Relaxed point defects in HgZn2O3 (Fdd2)

Each is one defect in a periodic cell, named by the atoms that it adds and removes. Nearby atoms may have rearranged, and its site needn't be the most stable one. Unless it was free, the lattice is the bulk crystal's, which may come from another functional.

One interstitial O atom (Hg12O37Zn24), relaxed in r2SCAN with the lattice free:
73
Lattice="-0.0138 -0.0268 -9.3224 -10.2424 -0.0315 4.6463 0.038 10.2184 -4.6323" pbc="T T T"
Hg -1.699 8.573 -11.62
O -1.566 6.628 -10.495
O -5.109 9.87 -10.323
Hg -0.005 3.524 -9.393
Hg -3.482 6.725 -9.258
Zn -0.024 6.82 -9.313
Zn -6.828 10.143 -9.319
Zn -3.433 10.172 -9.289
Zn -0.155 10.192 -9.235
O -0.246 1.496 -8.254
O -3.251 1.646 -8.268
O -7.034 8.436 -8.3
O -10.117 8.467 -8.284
O -0.259 8.47 -8.224
O -6.841 5.303 -8.055
O -3.298 8.627 -8.122
O -3.442 4.801 -8.044
O -0.009 5.321 -8.013
Zn -8.545 4.967 -7.073
Zn -8.59 8.179 -7.129
Zn -1.734 1.72 -7.004
Zn -1.736 5.045 -7.038
Zn -5.137 5.126 -7.043
Zn -1.762 8.393 -6.946
Hg -5.279 8.683 -6.926
Hg -4.984 1.606 -6.781
O -8.359 3.335 -5.956
O -1.503 3.384 -5.964
O -8.763 6.585 -5.958
O -5.251 3.589 -5.85
O -4.978 6.688 -5.878
O -1.943 6.699 -5.947
O -1.81 0.221 -5.71
O -1.633 9.912 -5.69
O -8.882 9.447 -5.633
Hg -0.039 6.582 -4.766
Zn 0.005 3.293 -4.671
Zn -6.809 3.356 -4.711
Hg -6.914 6.74 -4.702
Zn -3.454 6.87 -4.671
Hg -3.317 3.534 -4.615
O -6.581 1.643 -3.708
O -3.561 1.566 -3.567
O -3.562 8.532 -3.599
O -6.586 8.639 -3.517
O -6.842 4.834 -3.398
O -0.029 4.787 -3.362
O -3.419 5.384 -3.359
Hg -8.565 1.847 -2.637
Hg -8.573 8.615 -2.453
Zn -5.109 1.754 -2.385
Zn -8.526 5.1 -2.383
Zn -5.143 5.088 -2.376
Zn -1.718 5.12 -2.356
Hg -1.688 1.578 -2.283
Zn -5.063 8.413 -2.309
O -7.825 0.145 -1.329
O -4.946 3.42 -1.319
O -8.354 6.683 -1.258
O -5.289 6.736 -1.291
O -1.915 3.533 -1.216
O -8.692 3.559 -1.183
O -4.95 0.293 -1.055
Zn -6.826 6.806 -0.052
Zn -3.318 -0.007 0.012
Zn -3.454 3.331 -0.012
Hg -6.782 3.405 0.003
Zn -10.182 10.113 -0.032
Zn -6.516 0.073 0.121
O -10.047 1.591 1.033
O -6.883 1.577 1.267
Zn -8.521 1.682 2.316
O -8.539 0.189 3.608

One interstitial H atom (HHg12O36Zn24), relaxed in r2SCAN with the lattice free:
73
Lattice="-0.0155 0.0165 9.3712 10.1615 0.0042 4.6688 0.0038 10.214 -4.6678" pbc="T T T"
O 0.188 8.65 -3.533
Zn 1.74 8.435 -2.374
O 1.534 6.769 -1.316
O 1.715 9.96 -1.099
Hg 0.241 3.807 -0.1
Zn 6.799 10.216 -0.055
Hg 3.382 6.695 -0.001
Zn 0.031 6.928 -0.019
Zn 0.02 10.22 -0.045
Zn 3.424 10.198 -0.045
O 3.576 1.657 1.005
O 6.607 8.554 1.008
O 3.568 8.646 1.105
O 3.395 4.812 1.276
O 0.024 5.443 1.333
O 6.825 5.389 1.302
Zn 5.115 1.757 2.291
Zn 1.742 5.147 2.324
Zn 5.101 5.111 2.292
Zn 8.496 5.072 2.331
Zn 5.104 8.454 2.3
Hg 1.68 8.595 2.348
Hg 8.425 8.574 2.346
Hg 1.905 1.665 2.489
O 5.3 3.434 3.338
O 4.91 6.779 3.343
O 1.527 3.564 3.448
O 8.397 3.492 3.509
O 8.667 6.646 3.473
O 1.874 6.682 3.499
O 5.094 0.275 3.595
O 5.1 9.938 3.612
Zn 6.795 3.363 4.638
Zn 0.06 10.133 4.605
Zn 3.41 10.216 4.642
Zn 6.779 10.206 4.638
Zn 0.005 3.372 4.67
Hg 3.495 3.534 4.72
Hg 6.739 6.731 4.682
Zn 3.431 6.905 4.654
H 9 1.805 4.961
O 9.752 1.626 5.554
O 3.225 1.565 5.748
O 0.208 1.676 5.674
O 6.977 1.675 5.688
O 3.225 8.562 5.714
O 9.996 8.581 5.704
O 6.956 8.659 5.802
O 6.79 4.84 5.947
O 0.006 4.837 5.99
O 3.434 5.407 5.953
Zn 1.733 5.149 6.94
Hg 5.12 1.597 7.013
Zn 1.706 1.745 6.965
Zn 5.119 5.117 6.982
Zn 8.466 5.13 6.983
Zn 8.485 8.476 6.999
Zn 8.393 1.785 7.094
Hg 5.061 8.606 7.055
O 1.943 3.435 7.987
O 8.665 3.463 8.048
O 8.295 6.798 8.045
O 4.939 3.541 8.119
O 5.274 6.662 8.156
O 1.709 0.284 8.292
O 8.472 0.259 8.286
O 8.493 9.975 8.296
Zn 3.426 3.352 9.327
Hg 6.814 3.56 9.389
Hg 10.112 6.719 9.381
Zn 6.802 6.889 9.351
O 6.6 1.574 10.437
Hg 8.515 1.621 11.621

One interstitial B atom (BHg12O36Zn24), relaxed in r2SCAN with the lattice free:
73
Lattice="-0.0968 0.0233 9.3023 10.3285 0.1417 4.5467 0.1786 10.1569 -4.6259" pbc="T T T"
O 0.344 8.589 -3.521
Zn 1.921 8.424 -2.357
O 1.538 6.774 -1.312
O 2.262 10.04 -1.296
Zn 3.83 10.142 -0.11
Hg 0.05 3.527 -0.036
Hg 3.405 6.662 -0.035
Zn 6.84 6.835 -0.005
Zn 7.048 10.244 -0.011
O 3.714 1.693 0.973
O 3.703 8.614 1.084
O 6.76 8.553 1.053
O 3.438 4.812 1.33
O 6.88 5.368 1.3
Hg 8.759 8.403 1.941
Hg 1.814 1.881 2.097
Zn 5.184 1.81 2.32
Zn 1.713 5.132 2.254
Zn 5.175 5.093 2.316
Zn 8.559 5.191 2.33
Zn 5.227 8.402 2.309
Hg 1.912 8.72 2.392
O 4.966 6.755 3.331
O 5.352 3.433 3.41
O 8.42 3.57 3.422
O 1.889 6.733 3.375
O 5.269 0.206 3.476
O 1.478 3.627 3.499
O 8.626 6.771 3.523
O 5.118 9.951 3.559
Zn 10.279 0.173 4.543
Zn 0.74 0.441 4.486
Zn 10.344 6.935 4.471
Hg 3.45 3.496 4.626
Zn 3.459 6.855 4.6
Zn 6.908 3.395 4.653
B 9.24 9.549 4.655
Zn 3.44 10.183 4.682
Hg 6.761 6.973 4.831
Zn 6.468 10.253 4.835
O 10.402 8.906 5.061
O 8.105 9.332 5.373
O 3.285 8.504 5.649
O 3.181 1.504 5.721
O 7.09 1.693 5.745
O 10.126 1.723 5.707
O 0.211 1.775 5.736
O 6.843 4.868 5.939
O 3.372 5.375 5.914
O 10.293 5.562 5.876
Hg 5.437 8.489 6.703
Zn 8.571 5.185 6.845
Hg 5.138 1.686 6.863
Zn 1.664 5.144 6.918
Zn 5.113 5.165 6.887
Zn 8.645 1.83 6.956
Zn 1.739 1.862 7.01
Zn 8.263 8.506 7.146
O 1.859 3.515 8.046
O 8.771 3.52 7.965
O 4.921 3.582 8.038
O 8.329 6.82 8.026
O 5.216 6.663 8.141
O 9.095 0.26 8.212
O 1.544 0.361 8.288
O 8.647 10.031 8.26
Hg 10.358 6.77 9.111
Hg 6.87 3.638 9.156
Zn 10.272 3.601 9.245
Zn 3.429 3.427 9.261
O 6.609 1.722 10.384
O 10.182 5.043 10.592
Hg 8.6 1.725 11.462

One interstitial He atom (HeHg12O36Zn24), relaxed in r2SCAN with the lattice free:
73
Lattice="-0.025 -0.0215 -9.3415 -10.1643 0.0207 4.6438 -0.0224 10.1953 -4.6474" pbc="T T T"
Hg -1.785 8.577 -11.606
O -1.543 6.617 -10.545
O -5.101 9.901 -10.387
Hg -0.034 3.594 -9.43
Zn -6.81 6.892 -9.378
Zn -3.408 10.177 -9.379
Hg -3.483 6.661 -9.344
O -0.354 1.567 -8.375
O -3.275 1.642 -8.326
O -6.999 8.545 -8.329
O -0.2 8.543 -8.315
O -10.041 8.65 -8.221
O -3.253 8.601 -8.246
O -3.409 4.8 -8.06
O -6.778 5.457 -7.998
Zn -1.728 8.409 -7.05
Hg -5.095 1.596 -6.979
Zn -1.783 1.761 -7.042
Zn -8.519 5.133 -7.03
Zn -5.064 5.12 -7.008
Zn -1.706 5.083 -7.045
Zn -8.496 8.491 -7.024
Hg -5.17 8.618 -7.005
O -8.304 3.441 -5.997
O -1.503 3.415 -5.99
O -1.889 6.746 -5.979
O -8.681 6.803 -5.988
O -5.256 3.546 -5.882
O -4.923 6.688 -5.875
O -8.466 10.012 -5.774
O -1.69 0.275 -5.741
O -1.742 9.886 -5.739
Zn -6.786 0.014 -4.738
Zn -6.795 3.338 -4.697
Hg -3.334 3.514 -4.662
Hg -6.845 6.701 -4.661
Zn -10.182 6.886 -4.7
Zn -3.394 6.873 -4.684
Zn -6.81 10.182 -4.673
Zn -3.422 10.19 -4.694
Zn -0.06 10.156 -4.741
Hg -0.083 6.713 -4.613
O -6.612 1.662 -3.659
O -3.541 1.553 -3.591
O -3.573 8.528 -3.619
O -6.645 8.634 -3.527
O -6.805 4.836 -3.406
O -10.157 5.384 -3.398
O -3.405 5.374 -3.389
Hg -8.661 1.62 -2.636
Zn -5.047 1.761 -2.401
Zn -8.482 5.068 -2.355
Zn -5.111 5.073 -2.367
Zn -1.713 5.101 -2.39
Zn -5.095 8.439 -2.355
Hg -1.641 1.579 -2.326
Hg -8.564 8.581 -2.298
O -4.966 3.421 -1.297
O -8.601 3.473 -1.251
O -5.286 6.757 -1.319
He -6.841 1.781 -1.25
O -1.924 3.529 -1.248
O -8.326 6.641 -1.203
O -5.077 0.254 -1.072
Zn -10.127 0.038 -0.096
Zn -10.14 3.343 -0.068
Zn -3.452 3.33 -0.037
Hg -6.797 3.651 0.15
O -9.981 1.682 1.009
O -6.939 1.59 1.107
O -10.169 4.831 1.26
Zn -8.472 1.776 2.295
O -8.483 0.284 3.595

One interstitial Co atom (CoHg12O36Zn24, net moment 2.8 μB), relaxed in r2SCAN with the lattice free:
73
Lattice="-0.0008 0.0136 -9.343 -10.2902 0.0032 4.6706 -0.0097 10.2186 4.6568" pbc="T T T"
O -0.183 1.51 -8.161
Zn -1.723 1.683 -6.976
O -1.527 3.385 -5.955
O -1.728 0.188 -5.622
Zn -6.886 0.031 -4.706
Zn -3.595 0.162 -4.661
Zn -6.875 3.351 -4.69
Hg -3.387 3.56 -4.686
Zn -0.033 3.376 -4.646
O -3.715 8.562 -3.707
O -6.676 1.685 -3.634
O -3.594 1.645 -3.473
O -6.854 4.833 -3.379
O -0.059 4.875 -3.321
O -3.421 5.432 -3.347
Hg -1.709 8.547 -3.167
Zn -8.545 5.088 -2.391
Zn -5.151 5.112 -2.394
Hg -8.524 1.687 -2.324
Hg -1.663 1.665 -2.304
Zn -5.18 1.83 -2.345
Zn -1.744 5.185 -2.304
Zn -5.18 8.515 -2.348
O -4.93 3.48 -1.273
O -8.372 6.727 -1.312
O -5.371 6.823 -1.341
O -8.782 3.599 -1.155
O -1.888 3.61 -1.157
O -5.152 0.272 -1.114
O -1.575 6.744 -1.076
O -5.184 9.996 -1.058
Co -1.816 8.53 -0.478
Zn -6.827 0.016 -0.07
Zn -3.476 0.059 -0.121
Hg -10.229 6.551 -0.147
Zn -10.151 0.114 -0.025
Zn -3.418 3.301 0.01
Hg -6.822 3.52 -0.026
Hg -3.733 6.452 0.043
Zn -6.902 6.9 -0.036
O -0.286 8.535 0.911
O -9.997 8.648 1.044
O -7.059 8.576 1.006
O -3.152 8.651 0.979
O -7.03 1.567 1.095
O -3.219 1.625 1.052
O -10.094 1.712 1.076
O -6.877 5.41 1.266
O -3.433 4.768 1.378
Hg -5.124 1.652 2.289
Zn -8.536 1.81 2.304
Zn -8.576 5.117 2.287
Zn -5.222 5.073 2.309
Zn -1.689 5.05 2.317
Zn -8.533 8.461 2.34
Hg -5.184 8.609 2.264
Zn -1.72 8.441 2.375
O -8.38 3.467 3.37
O -4.989 6.688 3.382
O -8.737 6.78 3.359
O -1.908 6.754 3.373
O -5.322 3.546 3.494
O -8.562 0.296 3.583
O -1.705 9.941 3.639
O -8.542 9.973 3.6
Zn -10.218 0.051 4.582
Zn -3.491 6.778 4.583
Hg -10.238 3.412 4.67
Zn -10.168 6.716 4.671
Hg -6.867 6.705 4.693
O -6.673 8.676 5.751
O -10.271 5.316 5.999
Hg -8.603 8.665 6.924
